Relaxed structures: Fm-3m SrF2(111) on Fm-3m Rb2TeCl6(111)

3 cells of SrF2(111) on 1 of Rb2TeCl6(111), with [11-2] along [10-1]; the film is strained by +1.4% and +1.4% in the plane and −1.2% along its normal. The learned potential PET-MAD placed the film on the substrate, for up to three pairs of terminations. DFT then relaxed up to 6 Å on each side of the interface, with the rest of the substrate held and the rest of the film rigid, and the same atoms of each slab alone.

The interface (24 Cl, 36 F, 8 Rb, 18 Sr and 4 Te atoms), relaxed in r2SCAN+rVV10:
90
Lattice="7.1728 0 0 -3.5864 6.2118 0 0 0 56" pbc="T T F"
Cl 1.83 1.064 7.506
Cl 5.35 1.055 7.511
Cl 3.591 4.108 7.496
Rb 0.004 4.142 7.777
Te 0.007 0.001 8.915
Cl 0.004 2.054 10.447
Cl -1.8 5.184 10.447
Cl 1.812 5.183 10.445
Rb 3.587 2.071 10.49
Rb 0 0 13.39
Cl -1.79 3.108 13.388
Cl 1.79 3.108 13.388
Cl 0 6.208 13.388
Te 3.586 2.071 14.854
Cl 1.79 1.033 16.321
Cl 5.383 1.033 16.321
Rb 0 4.141 16.319
Cl 3.586 4.145 16.321
Cl 0 2.067 19.244
Rb 3.586 2.071 19.247
Cl -1.796 5.178 19.244
Cl 1.796 5.178 19.244
Te 0 4.141 20.711
Rb 0 0 22.175
Cl 3.586 0.004 22.178
Cl 1.796 3.104 22.178
Cl 5.376 3.104 22.178
Cl 5.362 0.918 25.112
Cl 1.704 1.111 25.114
Rb 0.001 4.14 25.096
Cl 3.7 4.182 25.112
Te -3.585 6.21 26.665
Rb 3.59 2.07 27.68
Cl -0.138 2.127 28.055
Cl 1.811 5.024 28.051
Cl -1.672 5.265 28.053
F 3.583 2.064 30.325
F -0.004 4.135 30.594
F 3.582 6.205 30.621
Sr -1.163 2.062 31.263
Sr 2.37 4.167 31.263
Sr -1.22 6.175 31.262
F 4.745 0.041 32.072
F 1.249 2.068 32.072
F 4.752 4.083 32.072
F -1.183 2.063 33.724
F 2.378 4.15 33.723
F -1.21 6.19 33.723
Sr 1.195 2.064 34.532
Sr 4.775 4.13 34.532
Sr 1.188 6.208 34.532
F 3.581 2.063 35.338
F -0.005 4.134 35.338
F 3.581 6.205 35.338
F 1.191 2.065 37.016
F 4.778 4.136 37.016
F 1.191 6.207 37.016
Sr 3.582 2.065 37.825
Sr -0.004 4.136 37.825
Sr 3.582 6.206 37.825
F 5.972 2.063 38.633
F 2.386 4.134 38.633
F -1.201 6.205 38.633
F 3.582 2.065 40.311
F -0.004 4.136 40.311
F 3.582 6.207 40.311
Sr 5.973 2.065 41.119
Sr 2.387 4.136 41.119
Sr -1.199 6.206 41.119
F 1.19 2.063 41.928
F 4.777 4.134 41.928
F 1.19 6.205 41.928
F 5.973 2.065 43.605
F 2.387 4.136 43.605
F -1.2 6.207 43.605
Sr 1.188 2.065 44.417
Sr 4.774 4.136 44.417
Sr 1.188 6.206 44.417
F 3.581 2.064 45.232
F -0.005 4.135 45.232
F 3.581 6.205 45.232
F 1.193 2.063 46.881
F 4.779 4.133 46.881
F 1.193 6.204 46.881
Sr 3.582 2.061 47.692
Sr -0.004 4.132 47.692
Sr 3.582 6.202 47.692
F 5.974 2.061 48.476
F 2.387 4.132 48.476
F -1.199 6.203 48.476

The strained slab of Fm-3m SrF2(111) alone (36 F and 18 Sr atoms), relaxed in r2SCAN+rVV10:
54
Lattice="7.1728 0 0 -3.5864 6.2118 0 0 0 32" pbc="T T F"
F 3.583 2.065 6.995
F -0.004 4.136 6.995
F 3.583 6.206 6.995
Sr 5.972 2.064 7.777
Sr 2.386 4.135 7.777
Sr -1.201 6.205 7.777
F 1.19 2.063 8.591
F 4.776 4.133 8.591
F 1.189 6.204 8.591
F 5.972 2.063 10.238
F 2.386 4.134 10.238
F -1.201 6.205 10.238
Sr 1.189 2.063 11.056
Sr 4.775 4.133 11.056
Sr 1.189 6.204 11.056
F 3.579 2.062 11.867
F -0.007 4.133 11.867
F 3.579 6.203 11.867
F 1.189 2.064 13.545
F 4.776 4.135 13.545
F 1.189 6.205 13.545
Sr 3.58 2.064 14.354
Sr -0.006 4.135 14.354
Sr 3.58 6.205 14.354
F 5.97 2.062 15.162
F 2.384 4.133 15.162
F -1.203 6.203 15.162
F 3.58 2.064 16.84
F -0.006 4.135 16.84
F 3.58 6.205 16.84
Sr 5.971 2.064 17.648
Sr 2.385 4.135 17.648
Sr -1.202 6.205 17.648
F 1.188 2.062 18.457
F 4.775 4.133 18.457
F 1.188 6.203 18.457
F 5.971 2.064 20.134
F 2.385 4.135 20.134
F -1.202 6.205 20.134
Sr 1.186 2.064 20.946
Sr 4.772 4.134 20.946
Sr 1.185 6.205 20.946
F 3.579 2.063 21.761
F -0.007 4.133 21.761
F 3.579 6.204 21.761
F 1.191 2.061 23.41
F 4.777 4.132 23.41
F 1.191 6.203 23.41
Sr 3.58 2.06 24.221
Sr -0.007 4.13 24.221
Sr 3.58 6.201 24.221
F 5.972 2.06 25.005
F 2.385 4.131 25.005
F -1.201 6.201 25.005
